Relaxed structures: P42/nmc Nb4O5(100) on Fm-3m BaO(100)

3 cells of Nb4O5(100) on 6 of BaO(100), with [01-1] along [011]; the film is strained by +0.4% and −5.0% in the plane and +2.5% along its normal. The learned potential PET-MAD placed the film on the substrate, for up to three pairs of terminations. DFT then relaxed up to 6 Å on each side of the interface, with the rest of the substrate held and the rest of the film rigid, and the same atoms of each slab alone.

The interface (42 Ba, 48 Nb and 102 O atoms), relaxed in r2SCAN+rVV10:
192
Lattice="7.8013 0 0 0 11.702 0 0 0 46.08" pbc="T T F"
Ba -0.001 3.9 6.743
Ba 3.9 3.9 6.743
Ba -0.001 7.8 6.743
Ba 3.9 7.8 6.743
Ba -0.001 11.701 6.743
Ba 3.9 11.701 6.743
O 1.946 1.942 6.881
O 5.846 1.942 6.881
O 1.946 5.843 6.881
O 5.846 5.843 6.881
O 1.946 9.743 6.881
O 5.846 9.743 6.881
O 3.893 0.004 9.415
O 7.794 0.004 9.415
O 3.893 3.905 9.415
O 7.794 3.905 9.415
O 3.893 7.806 9.415
O 7.794 7.806 9.415
Ba 1.953 1.954 9.473
Ba 5.854 1.954 9.473
Ba 1.953 5.855 9.473
Ba 5.854 5.855 9.473
Ba 1.953 9.755 9.473
Ba 5.854 9.755 9.473
Ba 0 0 12.253
Ba 3.901 0 12.253
O 1.95 1.95 12.253
O 5.851 1.95 12.253
Ba 0 3.901 12.253
Ba 3.901 3.901 12.253
O 1.95 5.851 12.253
O 5.851 5.851 12.253
Ba 0 7.801 12.253
Ba 3.901 7.801 12.253
O 1.95 9.752 12.253
O 5.851 9.752 12.253
O 0 0 15.011
O 3.901 0 15.011
Ba 1.95 1.95 15.011
Ba 5.851 1.95 15.011
O 0 3.901 15.011
O 3.901 3.901 15.011
Ba 1.95 5.851 15.011
Ba 5.851 5.851 15.011
O 0 7.801 15.011
O 3.901 7.801 15.011
Ba 1.95 9.752 15.011
Ba 5.851 9.752 15.011
Ba 0 0 17.77
Ba 3.901 0 17.77
O 1.95 1.95 17.77
O 5.851 1.95 17.77
Ba 0 3.901 17.77
Ba 3.901 3.901 17.77
O 1.95 5.851 17.77
O 5.851 5.851 17.77
Ba 0 7.801 17.77
Ba 3.901 7.801 17.77
O 1.95 9.752 17.77
O 5.851 9.752 17.77
O 7.738 3.946 20.317
O 0.175 0.037 20.445
Ba 1.994 1.999 20.37
Ba 5.787 5.855 20.4
O 3.969 7.882 20.412
Ba 1.985 9.703 20.427
O 3.74 11.68 20.412
Ba 5.941 1.95 20.602
O 3.949 3.88 20.598
Ba 1.842 5.837 20.677
O 7.693 7.782 20.714
Ba 5.795 9.866 20.663
Ba 0.507 0.247 23.098
O 6.428 1.808 23.098
O 1.837 5.38 23.146
Ba 3.99 3.764 23.217
Ba 7.069 7.671 23.34
O 6.645 10.044 23.266
O 5.338 5.685 24.211
O 2.286 1.927 24.308
Ba 0.122 3.747 24.35
Ba 5.118 11.549 24.651
Ba 2.726 7.062 24.773
O 0.601 8.257 25.524
O 2.604 10.33 25.63
O 7.551 0.141 25.791
O 4.942 2.298 25.754
O 4.992 8.027 25.801
O 2.305 4.253 25.931
Nb 3.032 2.443 26.049
O 7.647 5.802 25.978
Nb 5.802 6.185 26.072
Nb 0.676 10.124 26.053
O 7.451 2.774 27.136
O 4.893 10.621 27.34
O 2.369 6.774 27.4
Nb 0.271 7.241 27.413
Nb 0.492 1.012 27.485
Nb 5.377 3.235 27.506
Nb 5.717 8.688 27.505
Nb 2.841 11.037 27.511
Nb 3.192 4.873 27.613
Nb 2.985 2.006 28.811
Nb 5.654 5.914 28.849
Nb 0.437 9.857 28.773
O 7.322 0.058 28.925
O 5.09 1.754 28.919
O 7.739 5.661 28.875
O 2.518 9.579 28.936
O 2.133 3.956 29
O 4.728 7.853 28.976
O 1.059 1.832 29.441
O 0.734 7.894 29.403
O 6.318 9.615 29.434
O 3.344 0.092 29.483
Nb 0.178 3.701 29.54
O 5.959 3.969 29.458
O 3.738 5.718 29.519
Nb 2.771 7.579 29.514
Nb 5.372 11.471 29.507
Nb 7.785 0.89 30.886
Nb 5.616 2.494 30.884
O 3.485 2.789 30.865
Nb 2.59 4.793 30.905
Nb 0.428 6.418 30.86
O 6.105 6.71 30.863
Nb 5.195 8.712 30.885
Nb 3.023 10.311 30.891
O 0.892 10.615 30.861
Nb 0.176 3.679 32.247
Nb 2.777 7.58 32.247
Nb 5.377 11.48 32.247
O 3.311 0.108 32.33
O 1.117 1.787 32.333
O 5.912 4.008 32.33
O 3.718 5.688 32.333
O 0.711 7.909 32.33
O 6.318 9.589 32.333
O 7.304 0.077 32.831
O 5.114 1.76 32.831
O 2.103 3.978 32.831
O 7.715 5.66 32.831
O 4.703 7.879 32.831
O 2.514 9.561 32.831
Nb 3.048 2.088 32.913
Nb 5.649 5.988 32.913
Nb 0.448 9.889 32.913
Nb 0.628 0.976 34.271
O 7.512 2.935 34.277
Nb 5.401 3.25 34.275
Nb 3.229 4.876 34.271
O 2.311 6.835 34.277
Nb 0.2 7.151 34.275
Nb 5.829 8.777 34.271
O 4.912 10.736 34.277
Nb 2.8 11.051 34.275
Nb 3.064 2.116 35.65
Nb 5.664 6.016 35.65
Nb 0.464 9.917 35.65
O 7.293 0.065 35.686
O 5.105 1.75 35.691
O 2.092 3.966 35.686
O 7.705 5.651 35.691
O 4.692 7.867 35.686
O 2.505 9.552 35.691
O 3.31 0.095 36.249
O 1.104 1.786 36.215
O 5.911 3.996 36.249
O 3.704 5.686 36.215
O 0.71 7.896 36.249
O 6.304 9.587 36.215
Nb 0.182 3.695 36.313
Nb 2.783 7.596 36.313
Nb 5.383 11.496 36.313
Nb 0.084 0.904 37.677
Nb 5.57 2.604 37.692
O 3.578 2.973 37.7
Nb 2.684 4.805 37.677
Nb 0.369 6.505 37.692
O 6.179 6.873 37.7
Nb 5.285 8.705 37.677
Nb 2.97 10.406 37.692
O 0.978 10.774 37.7
Nb 0.117 3.453 39.008
Nb 2.717 7.354 39.008
Nb 5.317 11.255 39.008
O 0.871 1.737 39.275
O 6.061 3.582 39.33
O 3.471 5.638 39.275
O 0.86 7.482 39.33
O 6.071 9.538 39.275
O 3.461 11.383 39.33

The strained slab of P42/nmc Nb4O5(100) alone (48 Nb and 60 O atoms), relaxed in r2SCAN+rVV10:
108
Lattice="7.8013 0 0 0 11.702 0 0 0 26.88" pbc="T T F"
O 5.138 2.2 6.711
O 7.738 6.101 6.711
O 2.537 10.001 6.711
O 7.571 0.2 6.85
O 2.37 4.101 6.85
O 4.97 8.001 6.85
Nb 3.256 2.413 6.998
Nb 5.856 6.313 6.998
Nb 0.655 10.214 6.998
Nb 5.547 3.203 8.323
Nb 0.346 7.103 8.323
Nb 2.946 11.004 8.323
Nb 0.655 1.048 8.352
O 7.573 2.858 8.378
Nb 3.256 4.949 8.352
O 2.372 6.758 8.378
Nb 5.856 8.849 8.352
O 4.973 10.659 8.378
Nb 3.182 2.127 9.673
Nb 5.782 6.028 9.673
Nb 0.581 9.928 9.673
O 7.458 0.145 9.817
O 5.25 1.827 9.8
O 2.257 4.046 9.817
O 0.05 5.728 9.8
O 4.857 7.946 9.817
O 2.65 9.629 9.8
O 3.471 0.174 10.32
O 1.276 1.869 10.336
O 6.072 4.074 10.32
O 3.876 5.77 10.336
O 0.871 7.975 10.32
O 6.477 9.671 10.336
Nb 0.305 3.728 10.374
Nb 2.905 7.629 10.374
Nb 5.505 11.53 10.374
O 3.647 2.896 11.736
O 6.248 6.797 11.736
O 1.047 10.697 11.736
Nb 0.143 0.971 11.756
Nb 5.774 2.6 11.752
Nb 2.743 4.871 11.756
Nb 0.573 6.5 11.752
Nb 5.343 8.772 11.756
Nb 3.174 10.401 11.752
Nb 0.324 3.755 13.118
Nb 2.924 7.656 13.118
Nb 5.525 11.556 13.118
O 3.459 0.183 13.201
O 1.265 1.863 13.205
O 6.059 4.084 13.201
O 3.865 5.764 13.205
O 0.858 7.985 13.201
O 6.466 9.665 13.205
O 7.451 0.153 13.702
O 5.262 1.836 13.702
O 2.25 4.054 13.702
O 0.061 5.736 13.702
O 4.851 7.955 13.702
O 2.661 9.637 13.702
Nb 3.195 2.164 13.785
Nb 5.796 6.064 13.785
Nb 0.595 9.965 13.785
Nb 0.775 1.052 15.142
O 7.66 3.011 15.148
Nb 5.548 3.326 15.146
Nb 3.376 4.952 15.142
O 2.459 6.911 15.148
Nb 0.347 7.226 15.146
Nb 5.976 8.853 15.142
O 5.059 10.812 15.148
Nb 2.948 11.127 15.146
Nb 3.211 2.192 16.521
Nb 5.812 6.092 16.521
Nb 0.611 9.993 16.521
O 7.44 0.141 16.557
O 5.252 1.826 16.562
O 2.239 4.042 16.557
O 0.051 5.727 16.562
O 4.84 7.942 16.557
O 2.652 9.627 16.562
O 3.458 0.171 17.12
O 1.251 1.861 17.086
O 6.058 4.072 17.12
O 3.852 5.762 17.086
O 0.857 7.972 17.12
O 6.452 9.663 17.086
Nb 0.33 3.771 17.184
Nb 2.93 7.672 17.184
Nb 5.53 11.572 17.184
Nb 0.231 0.98 18.549
Nb 2.832 4.881 18.549
Nb 5.432 8.781 18.549
Nb 5.718 2.68 18.563
O 3.725 3.049 18.571
Nb 0.517 6.581 18.563
O 6.326 6.949 18.571
Nb 3.117 10.482 18.563
O 1.125 10.85 18.571
Nb 0.264 3.529 19.879
Nb 2.865 7.43 19.879
Nb 5.465 11.331 19.879
O 1.018 1.813 20.146
O 3.618 5.713 20.146
O 6.219 9.614 20.146
O 6.209 3.657 20.202
O 1.008 7.558 20.202
O 3.608 11.459 20.202

The interface (42 Ba, 48 Nb and 102 O atoms), relaxed in r2SCAN+rVV10:
192
Lattice="7.8013 0 0 0 11.702 0 0 0 46.08" pbc="T T F"
Ba -0.001 3.9 6.948
Ba 3.9 3.9 6.948
Ba -0.001 7.8 6.948
Ba 3.9 7.8 6.948
Ba -0.001 11.701 6.948
Ba 3.9 11.701 6.948
O 1.946 1.942 7.086
O 5.846 1.942 7.086
O 1.946 5.843 7.086
O 5.846 5.843 7.086
O 1.946 9.743 7.086
O 5.846 9.743 7.086
O 3.893 0.004 9.62
O 7.794 0.004 9.62
O 3.893 3.905 9.62
O 7.794 3.905 9.62
O 3.893 7.806 9.62
O 7.794 7.806 9.62
Ba 1.953 1.954 9.678
Ba 5.854 1.954 9.678
Ba 1.953 5.855 9.678
Ba 5.854 5.855 9.678
Ba 1.953 9.755 9.678
Ba 5.854 9.755 9.678
Ba 0 0 12.458
Ba 3.901 0 12.458
O 1.95 1.95 12.458
O 5.851 1.95 12.458
Ba 0 3.901 12.458
Ba 3.901 3.901 12.458
O 1.95 5.851 12.458
O 5.851 5.851 12.458
Ba 0 7.801 12.458
Ba 3.901 7.801 12.458
O 1.95 9.752 12.458
O 5.851 9.752 12.458
O 0 0 15.216
O 3.901 0 15.216
Ba 1.95 1.95 15.216
Ba 5.851 1.95 15.216
O 0 3.901 15.216
O 3.901 3.901 15.216
Ba 1.95 5.851 15.216
Ba 5.851 5.851 15.216
O 0 7.801 15.216
O 3.901 7.801 15.216
Ba 1.95 9.752 15.216
Ba 5.851 9.752 15.216
Ba 0 0 17.974
Ba 3.901 0 17.974
O 1.95 1.95 17.974
O 5.851 1.95 17.974
Ba 0 3.901 17.974
Ba 3.901 3.901 17.974
O 1.95 5.851 17.974
O 5.851 5.851 17.974
Ba 0 7.801 17.974
Ba 3.901 7.801 17.974
O 1.95 9.752 17.974
O 5.851 9.752 17.974
O 7.748 7.813 20.607
O 4.086 11.669 20.637
Ba 5.891 1.943 20.702
Ba 2.04 2.024 20.708
O 3.833 4.003 20.737
Ba 1.81 5.867 20.662
Ba 5.797 5.906 20.741
Ba 1.942 9.757 20.716
Ba 5.838 9.762 20.694
O 7.706 0.037 20.826
O 7.794 3.867 20.828
O 3.776 7.778 20.83
O 2.69 1.867 23.134
O 1.567 9.389 23.179
O 5.842 5.885 23.264
Ba 0.901 0.128 23.504
Ba 3.84 4.064 23.564
Ba 3.341 7.625 23.55
Ba 7.461 4.081 23.849
Ba 7.338 8.079 23.818
Ba 4.443 0.287 23.918
O 1.777 5.484 24.226
O 6.704 1.511 24.273
O 4.814 9.461 24.343
O 1.148 1.142 26.033
O 6.096 3.358 26.104
O 3.8 5.069 26.076
O 0.913 7.268 26.099
O 3.498 11.137 26.113
Nb 6.971 1.474 26.231
Nb 1.824 5.43 26.215
O 6.5 8.916 26.208
Nb 4.494 9.315 26.261
O 5.074 1.204 26.618
O 2.019 3.481 26.646
O 7.732 5.09 26.593
O 4.636 7.381 26.642
O 2.577 9.008 26.641
O 7.207 11.252 26.66
Nb 4.115 3.093 26.772
Nb 6.739 6.954 26.795
Nb 1.528 10.873 26.759
Nb 3.915 0.353 28.02
Nb 1.775 1.926 28.003
O 7.415 2.194 28.018
Nb 6.54 4.247 28.01
Nb 4.404 5.832 28.023
O 2.238 6.103 28.02
Nb 1.384 8.153 28.018
O 4.888 10.033 28.036
Nb 7.05 9.715 28.062
Nb 4.133 3.093 29.37
Nb 6.752 6.977 29.387
Nb 1.541 10.897 29.389
O 5.078 1.203 29.485
O 2.074 3.406 29.479
O 7.695 5.087 29.495
O 4.688 7.312 29.49
O 2.503 9.005 29.502
O 7.28 11.221 29.503
O 1.255 1.174 29.975
O 6.067 3.39 29.963
O 3.866 5.067 29.977
O 0.886 7.279 29.965
O 6.486 8.956 29.997
O 3.477 11.186 29.969
Nb 6.999 1.484 30.099
Nb 1.809 5.376 30.098
Nb 4.419 9.28 30.103
Nb 4.589 0.373 31.436
O 3.675 2.331 31.436
Nb 1.558 2.644 31.435
Nb 7.19 4.274 31.436
O 6.275 6.232 31.436
Nb 4.158 6.544 31.435
Nb 1.989 8.174 31.436
O 1.074 10.132 31.436
Nb 6.758 10.445 31.435
Nb 7.013 1.485 32.801
Nb 1.812 5.385 32.801
Nb 4.412 9.286 32.801
O 1.278 1.155 32.884
O 6.07 3.375 32.889
O 3.879 5.056 32.884
O 0.869 7.276 32.889
O 6.479 8.956 32.884
O 3.469 11.176 32.889
O 5.08 1.187 33.368
Nb 4.131 3.068 33.448
O 2.067 3.404 33.377
O 7.68 5.087 33.368
Nb 6.731 6.969 33.448
O 4.668 7.305 33.377
O 2.479 8.988 33.368
Nb 1.53 10.87 33.448
O 7.268 11.205 33.377
Nb 3.96 0.294 34.803
Nb 1.78 1.914 34.812
Nb 6.561 4.195 34.803
Nb 4.381 5.815 34.812
Nb 1.36 8.096 34.803
Nb 6.981 9.716 34.812
O 7.422 2.157 34.925
O 2.221 6.058 34.925
O 4.822 9.958 34.925
Nb 4.117 3.05 36.139
Nb 6.717 6.951 36.139
Nb 1.516 10.851 36.139
O 5.148 1.214 36.211
O 2.064 3.479 36.191
O 7.749 5.115 36.211
O 4.665 7.38 36.191
O 2.548 9.015 36.211
O 7.265 11.281 36.191
O 1.286 1.154 36.775
O 6.065 3.41 36.783
O 3.886 5.055 36.775
O 0.865 7.311 36.783
O 6.487 8.955 36.775
O 3.465 11.212 36.783
Nb 7.054 1.547 36.944
Nb 1.853 5.448 36.944
Nb 4.453 9.349 36.944
Nb 4.509 0.582 38.074
Nb 1.886 2.581 38.061
Nb 7.11 4.483 38.074
Nb 4.486 6.481 38.061
Nb 1.909 8.384 38.074
Nb 7.087 10.382 38.061
O 3.129 1.489 39.119
O 5.729 5.39 39.119
O 0.529 9.291 39.119

The strained slab of P42/nmc Nb4O5(100) alone (48 Nb and 60 O atoms), relaxed in r2SCAN+rVV10:
108
Lattice="7.8013 0 0 0 11.702 0 0 0 26.88" pbc="T T F"
O 1.108 1.218 6.84
O 3.708 5.119 6.84
O 6.309 9.02 6.84
O 6.156 3.301 6.886
O 0.956 7.202 6.886
O 3.556 11.102 6.886
Nb 7.025 1.576 7.238
Nb 1.824 5.477 7.238
Nb 4.425 9.377 7.238
O 5.077 1.264 7.466
Nb 4.118 3.154 7.548
O 7.677 5.164 7.466
Nb 6.719 7.054 7.548
O 2.476 9.065 7.466
Nb 1.518 10.955 7.548
O 1.994 3.525 7.57
O 4.595 7.426 7.57
O 7.195 11.326 7.57
Nb 3.918 0.4 8.822
Nb 6.519 4.301 8.822
Nb 1.318 8.202 8.822
Nb 1.794 1.958 8.854
O 7.411 2.22 8.947
Nb 4.394 5.859 8.854
O 2.21 6.12 8.947
Nb 6.995 9.76 8.854
O 4.811 10.021 8.947
Nb 4.13 3.123 10.218
Nb 6.73 7.023 10.218
Nb 1.529 10.924 10.218
O 5.053 1.224 10.326
O 2.073 3.417 10.341
O 7.653 5.125 10.326
O 4.673 7.318 10.341
O 2.452 9.025 10.326
O 7.274 11.219 10.341
O 1.245 1.185 10.826
O 6.051 3.406 10.814
O 3.846 5.085 10.826
O 0.85 7.306 10.814
O 6.446 8.986 10.826
O 3.451 11.207 10.814
Nb 6.972 1.48 10.975
Nb 1.772 5.38 10.975
Nb 4.372 9.281 10.975
Nb 4.564 0.39 12.285
O 3.65 2.348 12.284
Nb 1.532 2.661 12.283
Nb 7.165 4.291 12.285
O 6.25 6.248 12.284
Nb 4.133 6.561 12.283
Nb 1.964 8.191 12.285
O 1.049 10.149 12.284
Nb 6.733 10.462 12.283
Nb 6.988 1.502 13.65
Nb 1.787 5.402 13.65
Nb 4.387 9.303 13.65
O 1.253 1.172 13.732
O 6.045 3.392 13.738
O 3.853 5.072 13.732
O 0.844 7.292 13.738
O 6.454 8.973 13.732
O 3.444 11.193 13.738
O 5.054 1.203 14.216
O 2.042 3.421 14.226
O 7.655 5.104 14.216
O 4.643 7.322 14.226
O 2.454 9.005 14.216
O 7.243 11.222 14.226
Nb 4.106 3.085 14.297
Nb 6.706 6.986 14.297
Nb 1.505 10.886 14.297
Nb 3.935 0.311 15.652
Nb 1.755 1.931 15.661
Nb 6.535 4.212 15.652
Nb 4.355 5.832 15.661
Nb 1.334 8.113 15.652
Nb 6.956 9.732 15.661
O 7.397 2.174 15.773
O 2.196 6.074 15.773
O 4.797 9.975 15.773
Nb 4.091 3.067 16.987
O 2.039 3.496 17.04
Nb 6.692 6.968 16.987
O 4.639 7.397 17.04
Nb 1.491 10.868 16.987
O 7.24 11.298 17.04
O 5.123 1.231 17.059
O 7.723 5.132 17.059
O 2.523 9.032 17.059
O 1.261 1.171 17.623
O 6.04 3.427 17.632
O 3.861 5.072 17.623
O 0.839 7.328 17.632
O 6.462 8.972 17.623
O 3.44 11.229 17.632
Nb 7.028 1.564 17.793
Nb 1.827 5.465 17.793
Nb 4.428 9.366 17.793
Nb 4.484 0.599 18.922
Nb 1.861 2.598 18.91
Nb 7.085 4.5 18.922
Nb 4.461 6.498 18.91
Nb 1.884 8.401 18.922
Nb 7.062 10.399 18.91
O 3.104 1.506 19.968
O 5.704 5.407 19.968
O 0.503 9.308 19.968

The interface (42 Ba, 48 Nb and 102 O atoms), relaxed in r2SCAN+rVV10:
192
Lattice="7.8013 0 0 0 11.702 0 0 0 44.8" pbc="T T F"
Ba -0.001 3.9 6.698
Ba 3.9 3.9 6.698
Ba -0.001 7.8 6.698
Ba 3.9 7.8 6.698
Ba -0.001 11.701 6.698
Ba 3.9 11.701 6.698
O 1.946 1.942 6.836
O 5.846 1.942 6.836
O 1.946 5.843 6.836
O 5.846 5.843 6.836
O 1.946 9.743 6.836
O 5.846 9.743 6.836
O 3.893 0.004 9.37
O 7.794 0.004 9.37
Ba 1.953 1.954 9.428
Ba 5.854 1.954 9.428
O 3.893 3.905 9.37
O 7.794 3.905 9.37
Ba 1.953 5.855 9.428
Ba 5.854 5.855 9.428
O 3.893 7.806 9.37
O 7.794 7.806 9.37
Ba 1.953 9.755 9.428
Ba 5.854 9.755 9.428
Ba 0 0 12.208
Ba 3.901 0 12.208
O 1.95 1.95 12.208
O 5.851 1.95 12.208
Ba 0 3.901 12.208
Ba 3.901 3.901 12.208
O 1.95 5.851 12.208
O 5.851 5.851 12.208
Ba 0 7.801 12.208
Ba 3.901 7.801 12.208
O 1.95 9.752 12.208
O 5.851 9.752 12.208
O 0 0 14.966
O 3.901 0 14.966
Ba 1.95 1.95 14.966
Ba 5.851 1.95 14.966
O 0 3.901 14.966
O 3.901 3.901 14.966
Ba 1.95 5.851 14.966
Ba 5.851 5.851 14.966
O 0 7.801 14.966
O 3.901 7.801 14.966
Ba 1.95 9.752 14.966
Ba 5.851 9.752 14.966
Ba 0 0 17.724
Ba 3.901 0 17.724
O 1.95 1.95 17.724
O 5.851 1.95 17.724
Ba 0 3.901 17.724
Ba 3.901 3.901 17.724
O 1.95 5.851 17.724
O 5.851 5.851 17.724
Ba 0 7.801 17.724
Ba 3.901 7.801 17.724
O 1.95 9.752 17.724
O 5.851 9.752 17.724
Ba 1.965 1.907 20.339
O 3.939 0.059 20.399
Ba 5.939 1.913 20.417
Ba 5.862 9.738 20.447
O 0.038 11.648 20.399
O 3.832 3.894 20.511
O 0.104 3.952 20.487
Ba 5.796 5.83 20.461
Ba 1.918 9.705 20.483
Ba 1.99 5.845 20.611
O 4.014 7.767 20.576
O 7.676 7.757 20.623
O 6.143 1.937 22.912
O 2.22 10.035 22.905
Ba 4.176 0.016 23.121
Ba 7.682 3.91 23.206
Ba 3.932 3.505 23.319
Ba 7.444 7.626 23.433
O 2.145 5.472 23.468
Ba 0.273 11.639 23.501
Ba 3.711 8.074 23.568
O 5.759 5.552 23.805
O 5.825 9.89 23.795
O 1.886 1.891 24.444
O 1.557 7.669 25.146
Nb 2.502 5.723 25.412
O 4.551 0.317 25.643
Nb 5.284 5.24 25.769
Nb 5.998 10.119 25.813
O 7.358 4.42 25.884
Nb 2.812 1.055 26.138
Nb 0.742 2.745 26.056
Nb 0.5 8.809 26.368
O 5.052 3.492 27.278
Nb 3.052 3.808 27.317
Nb 5.498 7.702 27.263
O 4.644 9.588 27.305
Nb 0.412 11.65 27.323
O 7.264 1.832 27.362
O 2.034 5.697 27.402
O 7.538 7.34 27.452
O 2.478 11.293 27.522
O 6.242 11.332 27.766
Nb 5.336 1.503 27.949
O 5.797 5.709 27.867
O 3.282 1.81 27.997
O 1.11 3.495 27.955
Nb 0.075 5.349 27.962
O 3.674 7.488 28.04
Nb 2.734 9.292 28.081
O 0.647 9.732 28.172
O 0.836 0.634 29.304
Nb 7.733 2.599 29.35
Nb 5.568 4.227 29.308
O 3.433 4.511 29.313
Nb 2.536 6.496 29.322
O 6.027 8.405 29.304
Nb 5.198 10.431 29.29
Nb 3.014 0.283 29.399
Nb 0.351 8.102 29.395
Nb 5.337 1.471 30.695
Nb 0.122 5.355 30.707
Nb 2.753 9.262 30.726
O 3.28 1.795 30.801
O 1.067 3.475 30.795
O 5.867 5.684 30.79
O 3.674 7.368 30.795
O 0.686 9.581 30.824
O 6.285 11.279 30.785
O 7.258 1.755 31.292
O 5.069 3.437 31.291
O 2.058 5.655 31.292
O 7.67 7.338 31.291
O 4.658 9.556 31.292
O 2.469 11.238 31.291
Nb 3.003 3.765 31.374
Nb 5.603 7.666 31.374
Nb 0.402 11.566 31.374
O 4.864 0.712 32.743
Nb 2.746 1.025 32.743
Nb 0.577 2.655 32.744
O 7.464 4.613 32.743
Nb 5.347 4.926 32.743
Nb 3.178 6.556 32.744
O 2.263 8.514 32.743
Nb 0.146 8.826 32.743
Nb 5.778 10.456 32.744
Nb 2.988 3.747 34.047
Nb 5.588 7.648 34.047
Nb 0.388 11.549 34.047
O 7.274 1.755 34.208
O 5.064 3.446 34.198
O 2.073 5.655 34.208
O 7.664 7.346 34.198
O 4.674 9.556 34.208
O 2.463 11.247 34.198
O 3.28 1.779 34.681
O 1.062 3.481 34.694
O 5.88 5.68 34.681
O 3.662 7.382 34.694
O 0.68 9.58 34.681
O 6.262 11.283 34.694
Nb 5.344 1.475 34.792
Nb 0.143 5.375 34.792
Nb 2.743 9.276 34.792
O 0.847 0.594 36.069
O 3.447 4.495 36.069
O 6.048 8.396 36.069
Nb 3.009 0.315 36.163
Nb 7.752 2.634 36.194
Nb 5.609 4.215 36.163
Nb 2.551 6.535 36.194
Nb 0.408 8.116 36.163
Nb 5.152 10.436 36.194
Nb 5.337 1.497 37.443
Nb 0.136 5.398 37.443
Nb 2.736 9.299 37.443
O 3.197 1.835 37.502
O 5.798 5.736 37.502
O 0.597 9.637 37.502
O 1.048 3.489 37.62
O 3.649 7.389 37.62
O 6.249 11.29 37.62
Nb 3.005 3.802 37.779
Nb 5.606 7.703 37.779
Nb 0.405 11.603 37.779
O 7.338 1.64 38.098
O 4.92 3.451 38.113
O 2.138 5.54 38.098
O 7.52 7.352 38.113
O 4.738 9.441 38.098
O 2.319 11.253 38.113

The strained slab of P42/nmc Nb4O5(100) alone (48 Nb and 60 O atoms), relaxed in r2SCAN+rVV10:
108
Lattice="7.8013 0 0 0 11.702 0 0 0 26.88" pbc="T T F"
O 6.973 3.715 6.778
O 1.77 7.617 6.777
O 4.371 11.517 6.777
Nb 3.181 0.807 7.943
Nb 0.474 2.849 7.936
Nb 5.784 4.707 7.942
Nb 3.072 6.752 7.936
Nb 0.58 8.61 7.942
Nb 5.673 10.652 7.936
Nb 3.039 3.663 9.075
Nb 5.64 7.564 9.075
Nb 0.439 11.465 9.075
O 7.35 1.686 9.279
O 5.097 3.353 9.268
O 2.149 5.587 9.278
O 7.697 7.254 9.269
O 4.749 9.488 9.278
O 2.496 11.154 9.269
Nb 5.375 1.339 9.843
O 3.31 1.718 9.803
O 1.171 3.382 9.816
Nb 0.174 5.24 9.843
O 5.91 5.619 9.803
O 3.772 7.283 9.816
Nb 2.774 9.141 9.843
O 0.709 9.519 9.803
O 6.372 11.183 9.817
O 0.884 0.469 11.134
O 3.485 4.369 11.133
O 6.085 8.27 11.133
Nb 3.021 0.187 11.22
Nb 7.796 2.465 11.23
Nb 5.621 4.088 11.219
Nb 2.595 6.366 11.23
Nb 0.42 7.988 11.22
Nb 5.195 10.267 11.23
Nb 5.366 1.339 12.572
O 3.316 1.676 12.647
Nb 0.165 5.239 12.572
O 5.916 5.577 12.647
Nb 2.765 9.14 12.572
O 0.715 9.477 12.647
O 1.12 3.364 12.658
O 3.72 7.264 12.658
O 6.321 11.165 12.658
O 7.301 1.639 13.148
O 5.112 3.321 13.148
O 2.1 5.539 13.148
O 7.712 7.222 13.148
O 4.701 9.44 13.148
O 2.511 11.122 13.148
Nb 3.046 3.649 13.23
Nb 5.646 7.55 13.23
Nb 0.445 11.45 13.23
O 4.906 0.596 14.6
Nb 2.789 0.909 14.599
Nb 0.62 2.539 14.6
O 7.507 4.497 14.6
Nb 5.389 4.809 14.599
Nb 3.22 6.439 14.6
O 2.306 8.397 14.6
Nb 0.189 8.71 14.599
Nb 5.821 10.34 14.6
Nb 3.031 3.631 15.903
Nb 5.631 7.532 15.903
Nb 0.43 11.432 15.903
O 7.317 1.639 16.064
O 5.107 3.329 16.054
O 2.116 5.539 16.064
O 7.707 7.23 16.054
O 4.716 9.44 16.064
O 2.506 11.131 16.054
O 3.323 1.663 16.537
O 5.923 5.564 16.537
O 0.722 9.464 16.537
Nb 5.386 1.358 16.648
O 1.104 3.365 16.55
Nb 0.185 5.259 16.648
O 3.705 7.266 16.55
Nb 2.786 9.16 16.648
O 6.305 11.166 16.55
O 0.89 0.478 17.925
O 3.49 4.379 17.925
O 6.091 8.28 17.925
Nb 3.051 0.199 18.019
Nb 5.652 4.099 18.019
Nb 0.451 8 18.019
Nb 7.795 2.518 18.05
Nb 2.594 6.419 18.05
Nb 5.195 10.319 18.05
Nb 5.379 1.381 19.299
Nb 0.178 5.282 19.299
Nb 2.779 9.182 19.299
O 3.24 1.719 19.358
O 5.84 5.62 19.358
O 0.639 9.52 19.358
O 1.091 3.372 19.476
O 3.692 7.273 19.476
O 6.292 11.174 19.476
Nb 3.048 3.686 19.636
Nb 5.648 7.587 19.636
Nb 0.447 11.487 19.636
O 7.381 1.524 19.954
O 4.962 3.335 19.969
O 2.18 5.424 19.954
O 7.563 7.236 19.969
O 4.781 9.325 19.954
O 2.362 11.136 19.969
